Relaxed structures from a DFT study of an O vacancy near the interface of amorphous HfO2 on amorphous InGaZnO4

They can include metastable forms and reference structures, such as a clean host or a free molecule. Learned potentials proposed many of the starting structures, and made any amorphous part.

A periodic cell (Ga20Hf40In20O159Zn20, charge +2), relaxed in r2SCAN:
259
Lattice="11 0 0 0 11 0 0 0 26.3517" pbc="T T T"
O 7.873 1.072 0.059
O 6.044 8.404 0.108
In 1.712 9.32 0.256
O 4.376 5.716 0.426
O 5.185 0.086 0.468
Ga 0.832 4.352 0.722
O 3.435 8.277 0.666
In 9.531 2.156 0.933
O 10.336 5.598 0.861
Zn 5.228 2.035 0.999
O 0.198 7.963 1.126
O 7.62 9.795 1.532
Zn 6.971 7.507 1.595
O 7.17 5.437 1.687
In 4.84 9.572 1.834
In 1.876 1.048 1.924
In 9.684 9.558 1.882
O 0.734 10.299 1.865
O 0.733 2.845 1.985
O 1.825 5.375 1.983
Zn 7.255 0.601 2.085
O 3.651 2.162 2.195
Ga 8.983 5.52 2.237
In 3.637 6.601 2.204
O 8.775 7.468 2.309
O 6.613 2.422 2.36
Ga 0.656 6.789 2.489
O 9.244 0.863 2.675
O 9.215 3.672 2.657
O 5.356 7.749 2.785
O 3.205 10.458 2.836
Zn 2.938 3.787 2.884
Zn 6.193 4.211 2.896
O 2 7.837 3.133
O 5.848 10.859 3.423
O 4.508 4.882 3.454
O 10.458 5.942 3.637
Ga 1.629 9.622 3.587
Zn 4.243 0.959 3.712
In 0.098 3.856 3.798
Zn 8.144 2.445 3.855
O 10.33 9.29 3.943
O 1.234 0.614 4.106
O 7.679 5.975 4.527
In 9.122 7.603 4.529
In 10.2 0.379 4.607
O 1.995 3.995 4.584
In 5.798 7.167 4.745
Ga 6.838 10.373 4.867
O 6.783 3.254 5.043
O 3.685 6.805 4.959
O 7.289 8.642 5.008
O 10.214 2.628 5.203
O 8.179 0.665 5.253
O 3.761 1.742 5.402
In 3.67 4.779 5.536
O 2.073 9.421 5.452
Ga 7.282 4.797 5.889
In 2.046 0.624 6.087
Zn 5.45 2.151 6.09
Ga 3.012 7.994 6.135
O 5.658 5.589 6.318
O 5.993 0.077 6.372
O 9.933 7.515 6.485
O 10.976 10.742 6.503
O 4.764 8.457 6.738
Zn 0.409 8.796 6.734
Ga 10.676 3.039 6.939
Ga 7.765 0.975 7.098
O 0.101 4.755 7.418
O 8.36 4.884 7.393
O 1.841 7.418 7.419
Ga 4.882 10.126 7.491
O 1.036 1.911 7.62
O 3.316 4.458 7.565
Ga 9.787 6.079 7.574
O 6.503 2.251 7.722
Zn 5.587 6.952 7.712
O 3.157 10.737 7.716
O 9.238 2.157 7.782
Zn 1.776 5.577 8.048
O 8.474 10.607 8.117
In 10.437 0.384 8.443
O 7.228 7.251 8.684
O 0.615 9.515 8.827
In 7.881 3.462 8.93
O 5.748 10.382 9.086
Zn 2.08 2.203 9.171
Ga 4.238 4.479 9.233
Ga 2.39 9.963 9.237
O 4.577 6.376 9.262
O 10.256 6.633 9.335
In 7.6 9.163 9.258
Zn 5.581 1.398 9.43
O 3.981 2.635 9.547
O 3.67 8.838 9.909
O 6.154 4.42 10.022
Ga 10.896 8.283 9.999
O 2.422 5.365 10.073
O 2.243 0.407 10.327
O 7.288 1.921 10.254
O 10.209 0.832 10.441
In 6.373 6.537 10.528
Ga 3.197 7.096 10.462
O 9.118 3.951 10.628
O 9.317 9.013 10.631
Ga 9.702 5.684 10.839
O 1.391 2.692 10.961
O 1.4 7.843 11.034
Ga 4.952 9.867 10.98
O 6.509 8.734 11.094
In 8.403 0.61 11.345
O 5.176 0.69 11.326
Zn 0.747 0.592 11.613
In 3.471 1.812 11.581
Ga 1.734 4.358 11.587
O 8.196 6.386 11.635
Zn 6.789 3.261 11.669
O 4.523 6.698 11.901
O 0.122 5.281 11.952
O 3.529 3.907 12.096
In 9.846 3.23 12.512
In 8.472 8.394 12.534
O 4.126 9.45 12.6
Ga 1.019 8.285 12.816
O 7.938 2.104 12.894
Ga 4.547 5.144 12.873
O 0.652 10.037 12.884
O 8.249 10.468 13.038
O 6.262 4.456 13.127
O 10.795 1.556 13.202
O 10.36 7.504 13.274
Zn 5.317 8.136 13.283
O 2.75 1.109 13.388
O 1.26 3.974 13.65
Zn 7.767 5.811 13.711
O 7.047 7.602 13.814
O 9.428 4.656 13.986
O 1.925 7.183 14.026
Zn 10.219 10.706 13.953
Zn 3.491 10.38 14.089
Hf 0.34 5.791 14.175
Hf 1.426 2.127 14.474
Hf 7.384 0.945 14.612
O 4.333 5.339 14.716
O 5.599 2.144 15.027
O 4.404 8.384 15.055
Hf 5.813 4.108 15.355
O 8.906 10.905 15.445
O 0.61 0.315 15.55
O 6.004 10.737 15.601
O 8.327 2.42 15.697
O 7.384 5.255 15.683
Hf 3.377 6.834 15.798
O 2.821 2.592 15.894
O 0.008 2.827 15.899
O 10.268 6.089 15.873
O 1.746 5.504 16.031
O 3.216 10.701 15.979
Hf 9.248 4.3 16.151
Hf 4.415 1.244 16.505
Hf 9.926 1.215 16.576
Hf 5.697 8.961 16.576
Hf 1.174 9.879 16.895
O 7.394 8.05 16.954
O 2.271 8.014 17.127
O 5.419 4.082 17.248
O 4.928 6.972 17.17
O 10.69 8.342 17.173
Hf 1.768 3.515 17.472
Hf 0.546 6.497 17.486
O 10.865 4.422 17.624
O 8.327 4.639 17.909
O 10.491 10.722 17.871
O 5.704 1.329 18.034
Hf 6.789 6.035 17.993
Hf 8.911 8.779 18.181
O 9.28 2.026 18.304
O 3.404 2.366 18.291
O 5.047 9.638 18.357
O 2.207 10.483 18.394
O 2.089 5.27 18.623
O 7.912 10.476 18.59
O 0.959 2.235 18.769
Hf 5.188 3.208 19.145
Hf 3.355 8.68 19.147
O 8.054 7.176 19.174
Hf 9.861 3.794 19.294
O 10.53 6.182 19.309
O 5.776 5.302 19.529
Hf 9.601 0.473 19.682
Hf 2.482 1.035 19.737
O 1.504 7.899 19.705
Hf 6.287 0.27 19.789
O 9.866 9.069 19.982
O 6.806 2.455 20.138
O 4.499 1.306 20.38
Hf 1.32 5.856 20.426
O 8.565 4.755 20.461
O 0.455 0.244 20.639
O 4.205 7.595 20.556
O 3.003 10.019 20.619
O 9.624 2.264 20.784
O 4.166 3.85 20.782
O 0.348 4.138 20.793
Hf 9.182 6.635 20.909
O 8.047 0.223 20.977
Hf 0.613 9.197 21.137
O 5.939 9.919 21.408
O 2.215 2.092 21.464
Hf 4.642 5.739 21.549
Hf 7.553 3.509 21.726
O 0.072 7.066 21.773
Hf 0.307 2.308 21.932
O 7.894 7.834 21.857
O 2.52 5.995 21.997
O 6.487 5.211 22.194
Hf 4.111 2.375 22.347
Hf 4.14 9.26 22.291
Hf 7.859 9.778 22.412
O 2.039 8.73 22.58
O 10.044 9.572 22.584
O 8.896 5.58 22.818
O 4.01 0.248 22.854
O 6.151 2.449 22.867
O 5.049 7.396 23.037
O 4.12 4.322 23.199
O 8.718 2.876 23.27
O 0.551 0.85 23.467
Hf 7.205 6.713 23.534
Hf 1.5 7.007 23.483
O 0.394 3.443 23.564
O 8.484 0.104 24.025
O 7.19 8.765 24.103
O 3.249 2.147 24.316
Hf 9.648 4.444 24.372
Hf 10.363 10.442 24.424
O 3.948 9.28 24.5
O 6.097 0.33 24.566
Hf 7.291 2.015 24.594
O 0.058 6.044 24.59
O 2.921 6.371 24.712
Hf 4.104 0.263 24.889
O 5.856 5.845 24.853
O 0.591 8.645 24.891
Hf 1.177 2.074 25.025
Hf 3.962 4.359 25.173
O 8.467 6.366 25.21
Hf 4.566 7.433 25.319
O 8.177 3.648 25.595
O 5.532 3.077 25.728
Hf 7.239 10.037 25.794
O 10.782 0.794 25.948
O 10.694 3.329 25.938
Hf 10.122 7.283 25.873
O 9.268 9.252 25.904
O 2.217 3.715 26.007
O 2.364 0.395 26.12
Zn 6.781 4.843 26.252

A periodic cell (Ga20Hf40In20O159Zn20, charge +2), relaxed in r2SCAN:
259
Lattice="11 0 0 0 11 0 0 0 26.3517" pbc="T T T"
O 7.893 1.073 0.071
O 6.096 8.412 0.08
In 1.766 9.339 0.238
O 4.414 5.734 0.422
O 5.227 0.102 0.472
Ga 0.889 4.384 0.726
O 3.491 8.307 0.673
O 10.375 5.606 0.841
In 9.54 2.189 0.93
Zn 5.317 2.038 1.017
O 0.27 7.977 1.118
O 7.655 9.797 1.535
Zn 7.064 7.561 1.564
O 7.242 5.471 1.684
In 1.942 1.085 1.936
O 1.895 5.439 1.95
In 4.901 9.607 1.852
In 9.752 9.615 1.867
O 0.818 10.321 1.856
O 0.839 2.905 2.008
Zn 7.334 0.603 2.137
O 3.731 2.196 2.191
In 3.698 6.654 2.195
Ga 9.052 5.537 2.25
O 8.857 7.496 2.297
O 6.689 2.433 2.409
Ga 0.732 6.83 2.497
O 9.332 0.826 2.626
O 9.271 3.677 2.666
O 5.444 7.775 2.74
Zn 2.985 3.826 2.831
O 3.275 10.507 2.844
Zn 6.257 4.235 2.853
O 2.065 7.874 3.16
O 4.585 4.932 3.414
O 5.909 10.878 3.454
O 10.53 5.96 3.619
Ga 1.695 9.67 3.582
Zn 4.321 1.01 3.727
In 0.168 3.882 3.819
Zn 8.197 2.51 3.936
O 10.428 9.323 3.928
O 1.286 0.683 4.09
O 2.081 4.077 4.539
O 7.799 5.972 4.516
In 9.211 7.644 4.504
In 10.254 0.408 4.594
In 5.941 7.179 4.67
O 3.839 6.925 4.935
Ga 6.891 10.411 4.913
O 7.373 8.68 4.997
O 6.829 3.286 5.145
O 8.231 0.721 5.239
O 10.209 2.652 5.176
O 3.839 1.795 5.411
In 3.778 4.877 5.444
O 2.195 9.527 5.439
Ga 7.374 4.844 5.935
In 2.115 0.693 6.074
Ga 3.162 8.113 6.117
Zn 5.493 2.212 6.185
O 5.777 5.707 6.308
O 6.082 0.157 6.422
O 10.03 7.559 6.435
O 0.053 10.784 6.477
Zn 0.514 8.846 6.663
O 4.844 8.627 6.802
Ga 10.658 3.063 6.922
Ga 7.819 1.021 7.117
O 0.207 4.785 7.18
O 1.932 7.481 7.312
O 3.428 4.512 7.434
O 8.464 4.886 7.421
Ga 9.889 6.08 7.462
O 1.046 1.962 7.585
Zn 5.803 7.138 7.633
Ga 4.982 10.264 7.609
O 9.267 2.174 7.813
Zn 1.848 5.632 7.841
O 3.267 10.931 7.76
O 6.559 2.268 7.859
O 8.557 10.581 7.998
In 10.484 0.395 8.43
O 7.368 7.391 8.692
O 0.785 9.581 8.767
Ga 4.383 4.628 9.045
Zn 2.093 2.369 9.085
In 7.936 3.466 9.092
O 4.696 6.586 9.142
O 10.544 6.582 9.167
O 5.851 10.587 9.209
In 7.763 9.293 9.339
Ga 2.488 10.172 9.264
Zn 5.636 1.626 9.533
O 3.92 2.854 9.579
O 6.175 4.53 9.758
O 2.574 5.556 9.8
Ga 0.085 8.257 9.817
O 3.764 9.081 10.004
O 2.15 0.615 10.32
O 9.54 3.994 10.337
Ga 3.384 7.261 10.332
O 10.213 0.561 10.446
In 6.446 6.561 10.447
O 9.493 8.742 10.535
O 7.483 1.996 10.603
Ga 9.828 5.759 10.653
O 1.251 3.037 10.839
O 1.558 7.81 10.905
Ga 5.116 10.096 11.041
O 6.643 8.88 11.119
Ga 1.84 4.721 11.233
O 5.014 1.043 11.348
O 8.28 6.248 11.475
In 3.226 2.077 11.591
Zn 0.716 0.322 11.659
O 4.614 6.716 11.839
In 8.668 0.677 11.85
O 0.268 5.496 11.904
Zn 6.348 2.57 12.096
In 10.409 3.347 12.142
O 3.3 4.141 12.21
In 8.504 8.188 12.406
Ga 1.187 8.041 12.689
O 4.41 9.69 12.704
O 10.457 1.447 12.938
Ga 4.54 5.214 12.951
O 1.17 9.842 12.95
O 8.845 10.053 13.084
O 2.314 1.231 13.232
O 7.125 1.206 13.224
O 6.108 4.186 13.173
Zn 5.379 8.175 13.292
O 10.5 7.625 13.419
Zn 7.702 5.555 13.589
O 7.033 7.333 13.584
O 0.873 3.734 13.803
O 9.379 4.554 13.792
O 2.067 6.887 13.839
Zn 3.024 10.421 13.754
Zn 10.443 9.799 13.994
Hf 0.303 5.662 14.194
Hf 0.906 1.866 14.529
O 4.331 5.306 14.81
Hf 6.665 0.943 15.086
O 4.553 8.114 15.069
O 4.891 2.135 15.34
O 0.023 10.956 15.426
Hf 5.785 3.977 15.481
O 10.194 2.439 15.643
O 2.635 10.588 15.644
O 7.507 2.674 15.73
O 7.307 5.285 15.69
Hf 3.178 6.813 15.685
O 10.116 5.994 15.788
O 8.092 10.818 15.816
O 1.622 5.385 15.95
O 5.287 10.651 15.896
Hf 9.063 4.167 16.007
O 2.147 2.241 16.083
O 1.712 7.949 16.598
Hf 9.479 0.873 16.663
Hf 3.853 0.99 16.717
Hf 5.495 8.84 16.744
Hf 1.101 9.875 16.852
O 7.123 7.82 17.148
O 10.354 8.295 17.228
O 10.806 4.233 17.425
O 5.406 4.321 17.376
Hf 0.341 6.472 17.363
O 4.144 7.49 17.512
Hf 1.73 3.557 17.59
O 8.367 4.55 17.91
O 5.53 1.325 18.029
O 10.609 10.804 17.95
Hf 6.893 5.863 18.079
O 2.488 10.698 18.131
O 9.174 1.957 18.343
O 3.32 2.427 18.342
Hf 8.755 8.684 18.33
O 2.033 5.363 18.544
O 5.156 9.697 18.616
O 7.935 10.507 18.58
O 0.875 2.399 18.98
Hf 5.153 3.186 19.147
Hf 9.92 3.706 19.242
O 10.515 6.101 19.244
Hf 3.478 8.614 19.222
O 8.062 7.064 19.304
O 5.775 5.325 19.635
O 1.53 7.972 19.578
Hf 6.219 0.244 19.761
Hf 9.596 0.441 19.752
Hf 2.436 1.011 19.824
O 9.859 9.146 19.986
O 6.766 2.443 20.12
O 4.451 1.288 20.413
O 8.604 4.667 20.448
Hf 1.321 5.898 20.37
O 0.504 0.253 20.632
O 2.897 10.043 20.617
O 4.237 7.618 20.673
O 9.628 2.25 20.822
O 4.168 3.832 20.799
O 0.326 4.221 20.848
O 8.009 0.22 20.988
Hf 9.223 6.524 20.972
Hf 0.672 9.212 21.123
O 2.225 2.126 21.522
O 5.937 9.905 21.456
Hf 4.696 5.695 21.584
Hf 7.584 3.446 21.706
O 0.116 7.102 21.699
O 7.971 7.811 21.874
Hf 0.322 2.386 21.956
O 2.533 5.981 21.952
O 6.553 5.18 22.222
Hf 4.159 9.262 22.341
Hf 4.135 2.367 22.367
Hf 7.89 9.765 22.413
O 2.067 8.71 22.581
O 10.098 9.609 22.569
O 8.96 5.577 22.839
O 4.006 0.25 22.874
O 6.176 2.427 22.874
O 5.104 7.402 23.085
O 4.167 4.33 23.207
O 8.743 2.894 23.299
O 0.572 0.896 23.47
Hf 7.249 6.714 23.55
Hf 1.546 6.977 23.465
O 0.432 3.488 23.595
O 8.517 0.105 24.03
O 7.255 8.762 24.109
O 3.307 2.166 24.339
Hf 9.69 4.448 24.414
Hf 10.403 10.461 24.416
O 3.974 9.289 24.515
O 6.133 0.327 24.565
Hf 7.319 2.018 24.609
O 0.088 6.069 24.58
O 2.962 6.376 24.697
Hf 4.144 0.278 24.908
O 5.902 5.831 24.863
O 0.629 8.664 24.887
Hf 1.219 2.081 25.044
Hf 4.022 4.359 25.187
O 8.508 6.358 25.224
Hf 4.612 7.432 25.328
O 5.594 3.077 25.736
O 8.243 3.624 25.654
Hf 7.285 10.047 25.796
Hf 10.17 7.305 25.882
O 9.315 9.268 25.917
O 10.816 0.805 25.951
O 10.753 3.333 25.962
O 2.267 3.736 26.008
O 2.404 0.425 26.121
Zn 6.87 4.875 26.25

A periodic cell (Ga20Hf40In20O159Zn20, charge +2), relaxed in r2SCAN:
259
Lattice="11 0 0 0 11 0 0 0 26.3517" pbc="T T T"
O 7.797 1.044 0.065
O 5.993 8.392 0.122
In 1.681 9.315 0.232
O 4.32 5.712 0.435
O 5.135 0.074 0.457
Ga 0.812 4.344 0.731
O 3.391 8.269 0.677
In 9.444 2.184 0.902
O 10.312 5.589 0.876
Zn 5.199 2.013 1.008
O 0.187 7.953 1.116
O 7.585 9.773 1.544
Zn 6.958 7.535 1.617
O 7.144 5.452 1.718
In 4.804 9.562 1.831
In 1.848 1.044 1.918
In 9.665 9.573 1.872
O 0.715 10.293 1.85
O 0.727 2.849 1.992
O 1.803 5.369 1.992
Zn 7.23 0.585 2.095
O 3.628 2.15 2.197
In 3.613 6.595 2.228
O 6.601 2.416 2.346
Ga 8.958 5.521 2.264
O 8.774 7.473 2.303
Ga 0.635 6.783 2.483
O 9.226 0.857 2.65
O 9.196 3.669 2.662
O 5.332 7.749 2.796
O 3.181 10.45 2.835
Zn 2.91 3.774 2.885
Zn 6.17 4.195 2.894
O 1.973 7.825 3.148
O 5.825 10.853 3.423
O 4.487 4.861 3.452
O 10.443 5.939 3.643
Ga 1.604 9.613 3.582
Zn 4.217 0.949 3.714
Zn 8.134 2.436 3.849
In 0.088 3.856 3.797
O 10.333 9.296 3.933
O 1.23 0.607 4.1
O 7.691 5.973 4.522
In 9.128 7.61 4.526
In 10.199 0.383 4.597
O 1.983 3.985 4.594
In 5.802 7.16 4.745
Ga 6.833 10.368 4.855
O 6.777 3.247 5.038
O 3.686 6.789 4.954
O 7.293 8.64 4.996
O 8.18 0.658 5.236
O 10.212 2.616 5.197
O 3.764 1.734 5.409
O 2.076 9.411 5.449
In 3.672 4.761 5.533
Ga 7.296 4.787 5.88
In 2.054 0.604 6.082
Zn 5.459 2.136 6.096
Ga 3.023 7.984 6.128
O 5.672 5.58 6.308
O 6.008 0.07 6.368
O 9.951 7.513 6.473
O 10.983 10.739 6.494
O 4.782 8.44 6.725
Zn 0.425 8.795 6.725
Ga 10.694 3.026 6.928
Ga 7.793 0.958 7.088
O 0.132 4.743 7.386
O 8.387 4.861 7.375
O 1.864 7.412 7.425
Ga 9.814 6.061 7.54
Ga 4.911 10.106 7.486
O 1.054 1.897 7.613
O 3.342 4.439 7.564
O 6.533 2.231 7.721
Zn 5.623 6.943 7.701
O 3.186 10.717 7.707
O 9.262 2.138 7.773
Zn 1.802 5.566 8.042
O 8.51 10.59 8.102
In 10.463 0.381 8.445
O 7.268 7.23 8.668
O 0.656 9.52 8.815
In 7.907 3.439 8.93
Zn 2.128 2.197 9.137
O 5.793 10.355 9.072
Ga 4.281 4.458 9.229
In 7.654 9.139 9.242
Ga 2.438 9.939 9.231
O 4.63 6.354 9.251
O 10.315 6.617 9.292
Zn 5.63 1.367 9.417
O 4.027 2.607 9.513
O 3.726 8.829 9.919
O 6.2 4.388 10.025
O 2.468 5.357 10.049
Ga 10.95 8.26 9.964
O 2.292 0.385 10.319
O 7.335 1.885 10.27
Ga 3.259 7.078 10.447
O 10.233 0.824 10.453
O 9.23 3.905 10.544
In 6.428 6.512 10.521
O 9.381 8.99 10.616
Ga 9.77 5.642 10.777
O 1.447 2.679 10.932
O 1.457 7.829 10.992
Ga 5.024 9.841 10.982
O 6.595 8.734 11.084
O 5.217 0.672 11.311
In 8.428 0.548 11.367
In 3.512 1.802 11.544
Zn 0.789 0.523 11.572
Ga 1.799 4.347 11.558
O 8.271 6.337 11.581
Zn 6.783 3.172 11.698
O 0.169 5.254 11.911
O 4.592 6.692 11.88
O 3.614 3.907 12.023
In 9.922 3.152 12.416
In 8.575 8.359 12.531
O 4.261 9.426 12.632
Ga 1.106 8.245 12.783
O 8.039 2.068 12.898
Ga 4.553 5.16 12.881
O 0.808 10.009 12.889
O 6.252 4.396 13.129
O 8.434 10.43 13.087
O 10.942 1.531 13.175
O 10.45 7.482 13.258
Zn 5.445 8.105 13.318
O 2.927 1.13 13.423
O 1.382 3.963 13.557
Zn 7.827 5.71 13.601
O 7.165 7.501 13.749
O 9.491 4.572 13.92
O 2.02 7.05 13.886
Zn 10.431 10.696 13.993
Hf 0.367 5.723 14.116
Zn 3.758 10.491 14.069
Hf 1.524 2.146 14.412
Hf 7.635 0.871 14.686
O 4.321 5.358 14.727
O 5.771 2.108 15.143
O 4.534 8.222 15.06
Hf 5.801 4.111 15.33
O 9.264 0.009 15.489
O 6.515 10.484 15.535
O 7.395 5.2 15.599
O 0.853 0.281 15.681
Hf 3.204 6.871 15.723
O 8.521 2.404 15.79
O 2.916 2.696 15.834
O 0.171 2.889 15.806
O 10.239 6.073 15.784
O 1.679 5.394 15.982
O 3.9 10.678 15.992
Hf 9.213 4.309 16.098
Hf 4.434 1.461 16.58
O 1.714 7.96 16.603
Hf 5.491 9.157 16.614
Hf 10.171 1.354 16.744
Hf 0.837 9.755 16.996
O 7.016 7.918 17.148
O 5.404 4.222 17.257
O 10.332 8.229 17.298
Hf 1.728 3.531 17.363
Hf 0.398 6.458 17.436
O 4.179 7.473 17.487
O 10.759 4.351 17.61
O 8.279 4.685 17.904
O 10.324 10.671 17.976
O 5.709 1.448 18.067
Hf 6.768 5.996 18.078
O 2.222 10.311 18.241
O 0.901 1.938 18.312
O 3.343 2.439 18.299
Hf 8.67 8.734 18.299
O 9.207 2.029 18.389
O 1.988 5.271 18.55
O 5.046 9.815 18.576
O 7.779 10.484 18.677
Hf 3.404 8.604 19.105
Hf 5.113 3.268 19.183
Hf 9.739 3.838 19.331
O 10.445 6.108 19.332
O 7.953 7.111 19.287
Hf 2.391 0.916 19.648
O 5.646 5.362 19.577
O 1.47 7.872 19.564
Hf 9.435 0.483 19.736
Hf 6.139 0.238 19.823
O 9.75 8.957 20.038
O 6.709 2.53 20.182
O 4.394 1.294 20.353
Hf 1.264 5.827 20.366
O 8.478 4.781 20.512
O 0.355 0.24 20.568
O 2.822 10.024 20.616
O 0.366 4.04 20.668
O 4.139 7.647 20.658
O 9.535 2.289 20.849
O 4.074 3.863 20.806
O 7.918 0.252 21.048
Hf 9.143 6.669 20.972
Hf 0.593 9.183 21.082
O 2.138 2.042 21.342
O 5.851 9.903 21.474
Hf 4.565 5.747 21.605
O 0.058 7.055 21.738
Hf 7.465 3.511 21.771
Hf 0.263 2.271 21.916
O 7.815 7.834 21.898
O 2.443 5.974 21.971
O 6.417 5.211 22.235
Hf 4.014 2.357 22.324
Hf 4.039 9.253 22.296
Hf 7.775 9.782 22.451
O 1.952 8.711 22.573
O 10.004 9.584 22.563
O 3.921 0.244 22.844
O 6.043 2.436 22.88
O 8.857 5.602 22.854
O 4.98 7.39 23.09
O 4.043 4.319 23.21
O 8.59 2.9 23.348
O 0.518 0.834 23.45
O 0.309 3.429 23.532
Hf 1.438 6.982 23.474
Hf 7.149 6.707 23.564
O 8.434 0.069 24.05
O 7.145 8.737 24.142
O 3.169 2.136 24.284
Hf 9.586 4.429 24.412
Hf 10.319 10.423 24.407
O 6.044 0.294 24.545
O 3.858 9.28 24.511
Hf 7.172 2.021 24.637
O 10.994 6.037 24.589
O 2.863 6.364 24.711
Hf 4.047 0.263 24.877
O 5.801 5.818 24.875
O 0.539 8.628 24.887
Hf 1.121 2.067 25.016
Hf 3.929 4.354 25.184
O 8.409 6.319 25.259
Hf 4.505 7.426 25.333
O 5.478 3.026 25.706
O 8.153 3.604 25.706
Hf 7.195 10.025 25.804
O 10.716 0.801 25.926
O 10.672 3.337 25.936
Hf 10.079 7.273 25.894
O 9.23 9.234 25.918
O 2.184 3.7 26.003
O 2.311 0.404 26.112
Zn 6.808 4.905 26.265
